Relaxed structures: I-42d ZnSnSb2(100) on Fm-3m CsF(100)

2 cells of ZnSnSb2(100) on 9 of CsF(100), with [001] along [011]; the film is strained by +0.4% and +0.1% in the plane and −0.2% along its normal. The learned potential PET-MAD placed the film on the substrate, for up to three pairs of terminations. DFT then relaxed up to 6 Å on each side of the interface, with the rest of the substrate held and the rest of the film rigid, and the same atoms of each slab alone.

The interface (63 Cs, 63 F, 56 Sb, 28 Sn and 28 Zn atoms), relaxed in r2SCAN+rVV10:
238
Lattice="12.6233 0 0 0 12.6233 0 0 0 57.6" pbc="T T F"
Cs 4.205 0.002 6.972
Cs 8.413 0.002 6.972
Cs 12.621 0.002 6.972
Cs 4.205 4.209 6.972
Cs 8.413 4.209 6.972
Cs 12.621 4.209 6.972
Cs 4.205 8.417 6.972
Cs 8.413 8.417 6.972
Cs 12.621 8.417 6.972
F 2.099 2.104 7.083
F 6.307 2.104 7.083
F 10.514 2.104 7.083
F 2.099 6.312 7.083
F 6.307 6.312 7.083
F 10.514 6.312 7.083
F 2.099 10.52 7.083
F 6.307 10.52 7.083
F 10.514 10.52 7.083
F -0.001 0.008 9.916
F 4.207 0.008 9.916
F 8.414 0.008 9.916
F -0.001 4.216 9.916
F 4.207 4.216 9.916
F 8.414 4.216 9.916
F -0.001 8.424 9.916
F 4.207 8.424 9.916
F 8.414 8.424 9.916
Cs 2.111 2.112 9.986
Cs 6.319 2.112 9.986
Cs 10.526 2.112 9.986
Cs 2.111 6.32 9.986
Cs 6.319 6.32 9.986
Cs 10.526 6.32 9.986
Cs 2.111 10.527 9.986
Cs 6.319 10.527 9.986
Cs 10.526 10.527 9.986
Cs 0 0 12.975
Cs 4.208 0 12.975
Cs 8.415 0 12.975
F 2.104 2.104 12.975
F 6.312 2.104 12.975
F 10.519 2.104 12.975
Cs 0 4.208 12.975
Cs 4.208 4.208 12.975
Cs 8.415 4.208 12.975
F 2.104 6.312 12.975
F 6.312 6.312 12.975
F 10.519 6.312 12.975
Cs 0 8.415 12.975
Cs 4.208 8.415 12.975
Cs 8.415 8.415 12.975
F 2.104 10.519 12.975
F 6.312 10.519 12.975
F 10.519 10.519 12.975
F 0 0 15.95
F 4.208 0 15.95
F 8.415 0 15.95
Cs 2.104 2.104 15.95
Cs 6.312 2.104 15.95
Cs 10.519 2.104 15.95
F 0 4.208 15.95
F 4.208 4.208 15.95
F 8.415 4.208 15.95
Cs 2.104 6.312 15.95
Cs 6.312 6.312 15.95
Cs 10.519 6.312 15.95
F 0 8.415 15.95
F 4.208 8.415 15.95
F 8.415 8.415 15.95
Cs 2.104 10.519 15.95
Cs 6.312 10.519 15.95
Cs 10.519 10.519 15.95
Cs 0 0 18.926
Cs 4.208 0 18.926
Cs 8.415 0 18.926
F 2.104 2.104 18.926
F 6.312 2.104 18.926
F 10.519 2.104 18.926
Cs 0 4.208 18.926
Cs 4.208 4.208 18.926
Cs 8.415 4.208 18.926
F 2.104 6.312 18.926
F 6.312 6.312 18.926
F 10.519 6.312 18.926
Cs 0 8.415 18.926
Cs 4.208 8.415 18.926
Cs 8.415 8.415 18.926
F 2.104 10.519 18.926
F 6.312 10.519 18.926
F 10.519 10.519 18.926
Cs 2.132 2.083 21.907
Cs 6.319 2.112 21.917
Cs 10.528 2.1 21.893
F 0.025 4.204 21.858
Cs 2.13 6.321 21.898
Cs 6.33 6.313 21.932
Cs 10.525 6.321 21.883
F 0.02 8.417 21.943
Cs 2.114 10.529 21.93
Cs 6.327 10.51 21.92
Cs 10.538 10.516 21.927
F 8.428 12.622 21.91
F 0.009 0.003 21.98
F 4.218 4.21 21.97
F 8.428 4.206 21.96
F 4.221 8.419 21.96
F 8.431 8.418 21.98
F 4.233 12.616 21.978
Cs 0.041 4.2 24.738
Cs 8.416 0.001 24.837
F 2.142 2.083 24.827
F 6.318 2.103 24.84
F 10.536 2.11 24.81
F 2.141 6.309 24.825
F 10.558 6.293 24.771
F 6.333 10.5 24.845
Cs 4.225 4.202 24.931
Cs 8.448 4.2 24.923
F 6.329 6.307 24.852
Cs 0.024 8.393 24.898
Cs 4.226 8.414 24.912
F 2.123 10.521 24.854
F 10.535 10.508 24.858
Cs 4.225 12.611 24.946
Cs -0.001 0.012 24.961
Cs 8.454 8.397 24.958
Sb 10.024 5.994 28.48
Sb 12.156 10.329 28.52
Sb 10.025 12.302 28.501
Sb 12.148 4.008 28.569
Sn 11.08 1.766 30.181
Sn 1.6 5.3 30.212
Sn 11.091 8.085 30.163
Sn 1.599 11.609 30.191
Zn 8.323 5.231 30.322
Zn 8.313 11.527 30.328
Zn 3.631 0.831 30.558
Zn 3.632 7.144 30.576
Sb 6.073 6.293 31.367
Sb 6.072 12.607 31.364
Sb 2.803 3.105 31.617
Sb 2.8 9.423 31.615
Sb 9.235 3.25 31.724
Sb 9.244 9.556 31.723
Sb 12.444 0.129 32.047
Sb 12.436 6.451 32.05
Sn 7.588 1.563 33.245
Sn 4.532 4.708 33.213
Zn 10.803 4.756 33.242
Sn 7.589 7.874 33.245
Sn 4.533 11.022 33.211
Zn 10.805 11.068 33.242
Zn 1.408 1.699 33.333
Zn 1.409 8.015 33.332
Sb 12.411 3.203 34.66
Sb 12.411 9.515 34.66
Sb 2.944 0.216 34.828
Sb 9.256 6.185 34.828
Sb 2.944 6.528 34.828
Sb 9.256 12.496 34.828
Sb 6.102 3.201 34.995
Sb 6.102 9.512 34.995
Zn 4.526 1.626 36.392
Sn 10.832 1.623 36.394
Sn 1.369 4.78 36.396
Zn 7.672 4.777 36.397
Zn 4.526 7.937 36.392
Sn 10.832 7.935 36.394
Sn 1.369 11.091 36.396
Zn 7.672 11.089 36.397
Sb 6.1 0.047 37.798
Sb 6.1 6.359 37.798
Sb 2.944 3.029 37.967
Sb 9.256 3.372 37.967
Sb 2.944 9.341 37.967
Sb 9.256 9.683 37.967
Sb 12.413 0.045 38.133
Sb 12.413 6.356 38.133
Zn 1.36 1.622 39.536
Sn 7.681 1.624 39.534
Sn 4.52 4.779 39.532
Zn 10.838 4.782 39.531
Zn 1.36 7.933 39.536
Sn 7.681 7.935 39.534
Sn 4.52 11.091 39.532
Zn 10.838 11.093 39.531
Sb 12.411 3.203 40.936
Sb 12.411 9.515 40.936
Sb 2.944 0.216 41.105
Sb 9.256 6.185 41.105
Sb 2.944 6.528 41.105
Sb 9.256 12.496 41.105
Sb 6.102 3.201 41.272
Sb 6.102 9.512 41.272
Zn 4.526 1.626 42.669
Sn 10.832 1.623 42.671
Sn 1.369 4.78 42.673
Zn 7.672 4.777 42.674
Zn 4.526 7.937 42.669
Sn 10.832 7.935 42.671
Sn 1.369 11.091 42.673
Zn 7.672 11.089 42.674
Sb 6.1 0.047 44.075
Sb 6.1 6.359 44.075
Sb 2.944 3.029 44.243
Sb 9.256 3.372 44.243
Sb 2.944 9.341 44.243
Sb 9.256 9.683 44.243
Sb 12.413 0.045 44.41
Sb 12.413 6.356 44.41
Zn 1.39 1.565 45.741
Zn 1.39 7.876 45.741
Sn 7.605 1.673 45.827
Zn 10.795 4.814 45.821
Sn 7.605 7.985 45.827
Zn 10.795 11.126 45.821
Sn 4.533 4.84 45.864
Sn 4.533 11.152 45.864
Sb 12.415 3.115 47.02
Sb 12.415 9.426 47.02
Sb 9.255 0.007 47.365
Sb 2.793 0.132 47.441
Sb 9.255 6.319 47.365
Sb 2.793 6.443 47.441
Sb 6.09 3.261 47.691
Sb 6.09 9.573 47.691
Zn 3.631 2.418 48.484
Zn 3.631 8.729 48.484
Zn 8.339 4.335 48.762
Zn 8.339 10.646 48.762
Sn 11.113 1.477 48.934
Sn 1.591 4.245 48.856
Sn 11.113 7.789 48.934
Sn 1.591 10.556 48.856
Sb 10.04 3.566 50.601
Sb 12.185 5.551 50.566
Sb 10.04 9.878 50.601
Sb 12.185 11.863 50.566

The strained slab of I-42d ZnSnSb2(100) alone (56 Sb, 28 Sn and 28 Zn atoms), relaxed in r2SCAN+rVV10:
112
Lattice="12.6233 0 0 0 12.6233 0 0 0 35.84" pbc="T T F"
Sb 12.174 4.033 6.901
Sb 10.033 6 6.868
Sb 12.173 10.344 6.904
Sb 10.034 12.313 6.87
Sn 11.107 1.787 8.534
Sn 11.105 8.095 8.534
Sn 1.606 5.309 8.593
Sn 1.607 11.621 8.593
Zn 8.329 5.23 8.701
Zn 8.33 11.542 8.703
Zn 3.639 0.839 8.96
Zn 3.638 7.15 8.96
Sb 6.085 6.306 9.75
Sb 6.086 12.618 9.75
Sb 2.811 3.119 10.003
Sb 2.811 9.431 10.003
Sb 9.257 3.255 10.096
Sb 9.258 9.566 10.096
Sb 12.44 0.149 10.427
Sb 12.44 6.46 10.427
Sn 7.606 1.576 11.625
Sn 4.546 4.72 11.594
Zn 10.813 4.764 11.622
Sn 7.606 7.887 11.625
Sn 4.546 11.031 11.594
Zn 10.813 11.075 11.622
Zn 1.416 1.706 11.713
Zn 1.416 8.018 11.714
Sb 12.427 3.217 13.041
Sb 12.427 9.528 13.041
Sb 2.96 0.229 13.21
Sb 9.271 6.198 13.21
Sb 2.96 6.541 13.21
Sb 9.271 12.51 13.21
Sb 6.117 3.214 13.377
Sb 6.117 9.526 13.377
Zn 4.542 1.639 14.774
Sn 10.847 1.637 14.775
Sn 1.385 4.793 14.777
Zn 7.687 4.791 14.779
Sn 10.847 7.948 14.775
Zn 4.542 7.951 14.774
Sn 1.385 11.104 14.777
Zn 7.687 11.102 14.779
Sb 6.115 0.061 16.179
Sb 6.115 6.372 16.179
Sb 2.959 3.042 16.348
Sb 9.271 3.385 16.348
Sb 2.959 9.354 16.348
Sb 9.271 9.697 16.348
Sb 12.428 0.058 16.515
Sb 12.428 6.37 16.515
Zn 1.376 1.635 17.917
Sn 7.696 1.637 17.916
Sn 4.535 4.793 17.914
Zn 10.853 4.795 17.912
Zn 1.376 7.947 17.917
Sn 7.696 7.949 17.916
Sn 4.535 11.104 17.914
Zn 10.853 11.107 17.912
Sb 12.427 3.217 19.318
Sb 12.427 9.528 19.318
Sb 2.96 0.229 19.486
Sb 9.271 6.198 19.486
Sb 2.96 6.541 19.486
Sb 9.271 12.51 19.486
Sb 6.117 3.214 19.653
Sb 6.117 9.526 19.653
Zn 4.542 1.639 21.05
Sn 10.847 1.637 21.052
Sn 1.385 4.793 21.054
Zn 7.687 4.791 21.055
Sn 10.847 7.948 21.052
Zn 4.542 7.951 21.05
Sn 1.385 11.104 21.054
Zn 7.687 11.102 21.055
Sb 6.115 0.061 22.456
Sb 6.115 6.372 22.456
Sb 2.959 3.042 22.625
Sb 9.271 3.385 22.625
Sb 2.959 9.354 22.625
Sb 9.271 9.697 22.625
Sb 12.428 0.058 22.792
Sb 12.428 6.37 22.792
Zn 1.405 1.578 24.122
Zn 1.405 7.89 24.122
Sn 7.621 1.687 24.209
Zn 10.81 4.827 24.202
Sn 4.548 4.854 24.246
Sn 7.621 7.998 24.209
Zn 10.81 11.139 24.202
Sn 4.548 11.165 24.246
Sb 12.431 3.128 25.401
Sb 12.431 9.44 25.401
Sb 9.271 0.021 25.747
Sb 9.271 6.332 25.747
Sb 2.808 0.145 25.822
Sb 2.808 6.457 25.822
Sb 6.105 3.274 26.073
Sb 6.105 9.586 26.073
Zn 3.647 2.431 26.866
Zn 3.647 8.743 26.866
Zn 8.354 4.348 27.144
Zn 8.354 10.659 27.144
Sn 1.606 4.258 27.237
Sn 1.606 10.569 27.237
Sn 11.128 1.49 27.315
Sn 11.128 7.802 27.315
Sb 12.2 5.565 28.948
Sb 12.2 11.876 28.948
Sb 10.056 3.579 28.982
Sb 10.056 9.891 28.982
